Relaxed point defects in Al3MgBBeO8 (Pmn21)

Each is one defect in a periodic cell, named by the atoms that it adds and removes. Nearby atoms may have rearranged, and its site needn't be the most stable one. Unless it was free, the lattice is the bulk crystal's, which may come from another functional.

One interstitial Ne atom (Al24B8Be8Mg8NeO64), loosely relaxed in r2SCAN:
113
Lattice="5.5596 0 8.763 -5.5596 0 8.763 5.5596 -9.6451 0" pbc="T T T"
O 1.216 -1.05 1.167
B 0.045 -1.648 1.83
Al 4.18 -7.159 2.132
Be 2.781 -3.326 2.488
O 5.557 -6.316 3.116
O 3.962 -8.615 3.335
O 2.78 -6.579 3.323
O 1.481 -4.025 3.252
O 4.08 -4.025 3.252
O 2.78 -1.866 3.321
O 0.029 -1.706 3.282
B 2.781 -8.018 3.99
Mg 5.563 -9.392 4.337
Al 2.781 -5.021 4.413
Al 1.411 -2.477 4.353
Al 4.15 -2.477 4.353
Be 5.544 -6.318 4.659
O 2.78 -3.349 5.318
O 2.78 -7.975 5.441
O 1.307 -5.629 5.433
O 4.255 -5.63 5.433
O 5.553 -7.779 5.476
O 0.007 -3.063 5.524
O -1.18 -1.034 5.544
O 1.188 -1.023 5.549
B 0.007 -1.61 6.196
Al 1.377 -7.18 6.522
Al 4.183 -7.181 6.522
Al 6.928 -7.153 6.495
Mg -2.779 -0.26 6.529
Mg 2.78 -0.244 6.515
Al 0.003 -4.629 6.61
Al 5.557 -4.628 6.61
Be 2.78 -3.366 6.863
O 0.005 -6.307 7.494
O 5.555 -6.306 7.493
O 1.474 -4.053 7.64
O 4.085 -4.052 7.638
O -1.476 -4.009 7.623
O 7.036 -4.01 7.623
O 2.782 -1.95 7.633
O 1.594 -8.624 7.723
O 3.966 -8.624 7.724
O 7.141 -8.52 7.702
O 9.538 -8.522 7.702
O 2.78 -6.596 7.692
O 8.339 -6.508 7.655
O -2.78 -1.86 7.683
O 0.008 -1.671 7.652
O 5.551 -1.67 7.652
B 8.338 -7.888 8.337
B 2.78 -8.041 8.372
Mg 0.01 -9.388 8.731
Mg 5.55 -9.389 8.73
Al -1.412 -2.47 8.721
Al 1.388 -2.51 8.722
Al 4.173 -2.513 8.725
Al 2.781 -5.042 8.8
Al 8.34 -4.999 8.802
Be 0.003 -6.318 9.042
Be 5.557 -6.318 9.042
Ne 2.781 -0.254 8.969
O -2.78 -3.334 9.702
O 2.779 -3.338 9.703
O 2.782 -7.979 9.823
O 8.339 -7.809 9.801
O -1.286 -5.607 9.811
O 1.308 -5.639 9.817
O 4.253 -5.639 9.817
O 6.846 -5.605 9.81
O -0.003 -7.783 9.871
O 5.564 -7.784 9.871
O -0.025 -3.091 9.89
O 5.588 -3.094 9.89
O -1.215 -1.048 9.931
O 1.125 -1.084 9.992
O 4.437 -1.085 9.993
B -0.044 -1.648 10.592
Al 1.376 -7.185 10.902
Al 4.187 -7.183 10.902
Al 6.94 -7.157 10.895
Mg -2.78 -0.264 10.923
Al -0.009 -4.634 10.984
Al 5.568 -4.635 10.987
Mg 2.781 -0.291 11.021
Be 2.779 -3.331 11.252
O 5.564 -6.316 11.881
O 1.475 -4.024 12.006
O 4.084 -4.022 12.007
O -0.028 -1.706 12.045
O 1.595 -8.62 12.105
O 3.965 -8.62 12.104
O 7.159 -8.615 12.097
O 2.78 -6.586 12.069
O 2.78 -1.881 12.097
B 2.78 -8.029 12.747
Mg 5.557 -9.392 13.1
Al 1.395 -2.486 13.115
Al 4.166 -2.485 13.114
Al 2.78 -5.022 13.17
Be 5.576 -6.318 13.424
O 2.781 -3.344 14.083
O 2.78 -7.955 14.193
O 5.567 -7.779 14.241
O 1.291 -5.62 14.183
O 4.269 -5.619 14.183
O -0.007 -3.064 14.286
O -1.186 -1.022 14.312
O 1.181 -1.034 14.306
B -0.006 -1.61 14.959
Al 4.192 -7.153 15.258
Be 2.78 -3.325 15.627
Al 1.411 -2.471 17.483

One interstitial Ne atom (Al24B8Be8Mg8NeO64, charge +2), loosely relaxed in r2SCAN:
113
Lattice="5.5596 0 8.763 -5.5596 0 8.763 5.5596 -9.6451 0" pbc="T T T"
O 1.212 -1.057 1.176
B 0.032 -1.653 1.814
Al 4.228 -7.151 2.161
Be 2.79 -3.346 2.498
O 5.597 -6.322 3.152
O 4.106 -4.028 3.248
O 2.799 -6.588 3.323
O 1.494 -4.031 3.257
O 0.008 -1.684 3.274
O 4.063 -8.549 3.431
O 2.792 -1.882 3.351
B 2.816 -7.998 4.021
Mg 5.617 -9.381 4.415
Al 2.787 -5.053 4.423
Al 1.41 -2.498 4.356
Al 4.144 -2.525 4.421
Be 5.589 -6.341 4.698
O 2.787 -3.382 5.326
O 1.314 -5.659 5.427
O 4.281 -5.641 5.446
O 2.789 -7.965 5.46
O 0.016 -3.077 5.533
O 5.595 -7.796 5.552
O -1.168 -1.048 5.564
O 1.203 -1.05 5.572
B 0.018 -1.638 6.188
Al 1.39 -7.2 6.534
Al 4.19 -7.169 6.529
Al 6.992 -7.16 6.53
Mg -2.793 -0.266 6.525
Mg 2.826 -0.27 6.529
Al 0.008 -4.697 6.556
Al 5.591 -4.653 6.629
Be 2.841 -3.404 6.85
O 0.022 -6.342 7.507
O 5.589 -6.325 7.521
O 1.503 -4.128 7.582
O -1.44 -4.049 7.615
O 7.072 -4.041 7.648
O 1.593 -8.633 7.74
O 3.933 -8.639 7.706
O 7.24 -8.611 7.716
O 9.577 -8.633 7.745
O 2.796 -6.605 7.715
O 8.393 -6.586 7.711
O 4.102 -4.054 7.656
O -2.766 -1.887 7.666
O 2.774 -1.927 7.666
O 0.032 -1.69 7.695
O 5.575 -1.696 7.659
B 2.766 -8.047 8.384
B 8.421 -8.013 8.387
Mg 5.577 -9.147 8.46
Al 1.402 -2.683 8.565
Al -1.403 -2.541 8.62
Mg 0.033 -9.397 8.741
Al 4.179 -2.489 8.723
Al 2.831 -5.078 8.818
Al 8.368 -5.044 8.816
Be 0.038 -6.335 9.054
Be 5.601 -6.28 9.064
Ne 2.013 -0.636 9.548
O -2.72 -3.328 9.7
O 2.748 -3.316 9.689
O 2.799 -7.995 9.838
O 8.41 -7.946 9.844
O 5.606 -7.738 9.828
O -1.245 -5.603 9.835
O 1.332 -5.624 9.834
O 4.286 -5.623 9.838
O 6.903 -5.611 9.835
O 0.033 -7.787 9.897
O 5.58 -3.081 9.903
O 0.099 -2.971 9.919
O 4.411 -1.05 9.942
O -1.441 -1.197 10.027
O -0.098 -0.546 10.119
B -0.191 -1.827 10.763
Al 1.407 -7.18 10.926
Al 4.22 -7.204 10.899
Al 6.978 -7.187 10.895
Al 0.036 -4.685 11.043
Al 5.583 -4.646 11.007
Mg -2.92 -0.225 11.041
Be 2.784 -3.353 11.247
Mg 3.119 -0.208 11.171
O 5.593 -6.351 11.881
O 1.499 -4.041 12.023
O 4.094 -4.023 12.01
O 7.235 -8.661 12.094
O 3.981 -8.65 12.106
O 2.821 -6.599 12.082
O 2.757 -1.877 12.065
O -0.023 -1.796 12.112
O 1.602 -8.598 12.158
B 2.82 -8.024 12.774
Mg 5.589 -9.404 13.113
Al 4.173 -2.494 13.109
Al 2.817 -5.053 13.181
Al 1.419 -2.531 13.158
Be 5.589 -6.368 13.421
O 2.808 -3.358 14.079
O 2.825 -7.973 14.22
O 4.293 -5.651 14.194
O 1.335 -5.637 14.21
O 5.59 -7.814 14.251
O 0.015 -3.102 14.319
O -1.169 -1.061 14.328
O 1.197 -1.062 14.306
B 0.016 -1.633 14.973
Al 4.225 -7.209 15.29
Be 2.777 -3.365 15.616
Al 1.421 -2.485 17.486

One interstitial Ne atom (Al24B8Be8Mg8NeO64, charge -2), loosely relaxed in r2SCAN:
113
Lattice="5.5596 0 8.763 -5.5596 0 8.763 5.5596 -9.6451 0" pbc="T T T"
B 0.102 -0.779 2.013
Al 4.138 -7.094 2.115
Be 2.794 -3.33 2.466
O 5.372 -6.256 3.125
O 1.506 -4.009 3.229
O 4.096 -3.995 3.225
O 3.923 -8.568 3.348
O 2.722 -6.561 3.306
O 2.816 -1.869 3.295
O 0.035 -1.667 3.271
B 2.75 -7.992 3.977
Mg 5.549 -9.397 4.333
Al 1.41 -2.442 4.299
Al 2.786 -5.004 4.403
Be 5.534 -6.319 4.626
O 2.807 -3.303 5.288
O 2.758 -7.952 5.434
O 1.327 -5.614 5.428
O 5.547 -7.787 5.487
O 4.24 -5.625 5.451
O 0.013 -3.039 5.478
O -1.175 -1.017 5.529
O 1.208 -1.021 5.55
B 0.018 -1.608 6.17
Al 1.368 -7.166 6.514
Al 4.163 -7.18 6.521
Al 6.932 -7.185 6.507
Mg -2.774 -0.286 6.508
Mg 2.793 -0.249 6.524
Al 0.024 -4.594 6.596
Al 5.554 -4.637 6.611
Be 2.828 -3.27 6.838
O -0.001 -6.305 7.465
O 5.538 -6.328 7.502
O 1.507 -3.915 7.513
O -1.448 -3.986 7.62
O 4.064 -4.031 7.592
O 7.081 -4.044 7.578
O 0.014 -1.654 7.621
O 5.584 -1.682 7.604
O 1.561 -8.667 7.656
O 3.949 -8.649 7.69
O 7.128 -8.606 7.728
O 9.489 -8.608 7.709
O 2.742 -6.627 7.721
O 8.322 -6.575 7.685
O -2.782 -1.872 7.681
O 2.853 -1.827 7.707
B 2.741 -8.144 8.363
B 8.316 -8.019 8.365
Mg 5.559 -9.384 8.705
Al -1.392 -2.464 8.702
Al 1.44 -2.448 8.692
Al 2.702 -4.994 8.757
Al 8.292 -5.014 8.775
Al 4.231 -2.489 8.8
Al 6.935 -2.501 8.767
Be -0.033 -6.2 9.01
Be 5.486 -6.334 9.054
O 1.056 -5.237 9.52
O -0.11 -7.693 9.684
O -2.765 -3.332 9.686
O 2.798 -3.311 9.684
O 5.579 -3.301 9.682
O 2.713 -8.26 9.798
O 8.305 -7.964 9.814
O 4.138 -5.714 9.816
O 6.827 -5.659 9.778
O -1.41 -5.603 9.783
O 5.516 -7.796 9.879
O 0.012 -3 9.885
O -4.25 -1.022 9.865
O -1.122 -1.015 9.878
O 1.229 -1.006 9.901
O 4.434 -0.958 9.898
B 0.051 -1.619 10.536
Al 0.983 -8.485 10.751
Al 6.912 -7.172 10.886
Ne 1.77 -6.583 10.908
Al 0.012 -4.644 10.934
Al 5.584 -4.585 10.936
Mg -2.549 -0.341 10.943
Mg 2.819 -0.233 10.885
Al 4.184 -7.184 10.976
Be 2.807 -3.341 11.225
O 5.613 -6.275 11.865
O 1.517 -4.046 11.992
O 4.106 -4.012 11.989
O 2.797 -1.856 12.04
O 0.033 -1.676 12
O 4.061 -8.685 12.113
O 7.139 -8.61 12.093
O 1.761 -8.646 12.296
O 3.167 -6.617 12.412
B 2.929 -7.986 12.846
Al 4.201 -2.446 13.041
Mg 5.61 -9.397 13.109
Al -1.376 -2.478 13.08
Al 1.433 -2.488 13.068
Al 2.841 -5.023 13.215
Be 5.562 -6.281 13.418
O 2.809 -3.316 14.058
O 5.553 -7.763 14.235
O 1.301 -5.642 14.184
O 0.023 -3.075 14.247
O 2.842 -8.003 14.3
O 4.324 -5.542 14.267
O -1.156 -1.036 14.286
O 1.208 -1.046 14.272
B 0.023 -1.638 14.927
Al 4.192 -7.143 15.298
Be 2.8 -3.31 15.614
Mg 5.472 -9.455 17.284

One interstitial Ne atom (Al24B8Be8Mg8NeO64, charge -1, atomic moments summing to 0.6 μB), loosely relaxed in r2SCAN:
113
Lattice="5.5596 0 8.763 -5.5596 0 8.763 5.5596 -9.6451 0" pbc="T T T"
B -0.02 -0.933 2.021
Al 4.169 -7.114 2.131
Be 2.79 -3.332 2.475
O 5.362 -6.225 3.132
O 1.496 -4.002 3.236
O 4.088 -3.989 3.223
O 3.948 -8.586 3.339
O 2.735 -6.57 3.31
O 2.802 -1.873 3.305
O 0.012 -1.648 3.272
B 2.764 -7.997 3.974
Al 1.415 -2.458 4.324
Mg 5.55 -9.372 4.378
Al 2.792 -5.011 4.405
Be 5.538 -6.297 4.621
O 2.806 -3.307 5.295
O 2.767 -7.955 5.43
O 1.327 -5.615 5.433
O 5.553 -7.767 5.474
O 4.239 -5.612 5.457
O 0.009 -3.042 5.48
O -1.178 -1.022 5.532
O 1.2 -1.025 5.544
B 0.014 -1.612 6.174
Al 1.37 -7.166 6.513
Al 4.171 -7.168 6.508
Al 6.926 -7.174 6.507
Mg -2.768 -0.277 6.497
Mg 2.777 -0.246 6.517
Al 0.021 -4.604 6.603
Al 5.558 -4.638 6.608
Be 2.827 -3.278 6.843
O -0.007 -6.32 7.473
O 5.539 -6.32 7.502
O 1.509 -3.926 7.521
O -1.458 -3.985 7.627
O 4.078 -4.022 7.603
O 7.073 -4.028 7.589
O 0.014 -1.662 7.621
O 5.591 -1.668 7.621
O 1.577 -8.667 7.668
O 3.975 -8.648 7.658
O 7.117 -8.601 7.723
O 9.467 -8.6 7.686
O 2.755 -6.632 7.721
O 8.314 -6.57 7.676
O -2.793 -1.849 7.701
O 2.853 -1.827 7.703
B 2.787 -8.132 8.331
B 8.3 -8.012 8.361
Mg 5.564 -9.376 8.707
Al -1.388 -2.461 8.703
Al 1.442 -2.452 8.691
Al 6.94 -2.496 8.743
Al 2.703 -5 8.767
Al 8.3 -5.016 8.777
Al 4.218 -2.507 8.78
Be -0.027 -6.222 9.017
Be 5.497 -6.328 9.053
O 1.069 -5.266 9.533
O -0.098 -7.79 9.719
O -2.78 -3.299 9.694
O 2.801 -3.313 9.686
O 5.601 -3.221 9.717
O 2.797 -8.26 9.772
O 8.307 -7.965 9.81
O 4.156 -5.69 9.821
O -1.399 -5.632 9.773
O 6.829 -5.636 9.783
O 5.528 -7.784 9.883
O 0.014 -3.009 9.884
O -1.114 -1.018 9.872
O 1.229 -1.015 9.899
O 4.398 -0.953 9.908
O -4.328 -0.791 9.957
B 0.057 -1.629 10.533
Al 1.156 -8.595 10.568
Al 6.927 -7.162 10.887
Ne 1.71 -6.676 10.896
Al 0.016 -4.648 10.939
Al 5.586 -4.577 10.939
Mg 2.772 -0.223 10.899
Al 4.202 -7.159 10.983
Mg -2.433 -0.341 11.027
Be 2.805 -3.338 11.229
O 5.615 -6.269 11.871
O 1.518 -4.042 11.995
O 4.109 -4.001 11.992
O 2.796 -1.852 12.048
O 0.024 -1.672 11.999
O 4.066 -8.662 12.13
O 7.15 -8.611 12.095
O 1.736 -8.723 12.208
O 3.122 -6.619 12.386
B 2.898 -7.99 12.818
Mg 5.62 -9.39 13.119
Al -1.377 -2.485 13.089
Al 1.426 -2.486 13.069
Al 4.176 -2.459 13.073
Al 2.827 -5.025 13.21
Be 5.568 -6.279 13.422
O 2.8 -3.315 14.067
O 5.553 -7.766 14.241
O 1.299 -5.626 14.188
O 2.803 -8.012 14.265
O 4.316 -5.55 14.26
O 0.022 -3.068 14.258
O -1.157 -1.033 14.293
O 1.208 -1.043 14.278
B 0.024 -1.634 14.926
Al 4.177 -7.143 15.28
Be 2.794 -3.309 15.62
Mg 5.43 -9.445 17.208
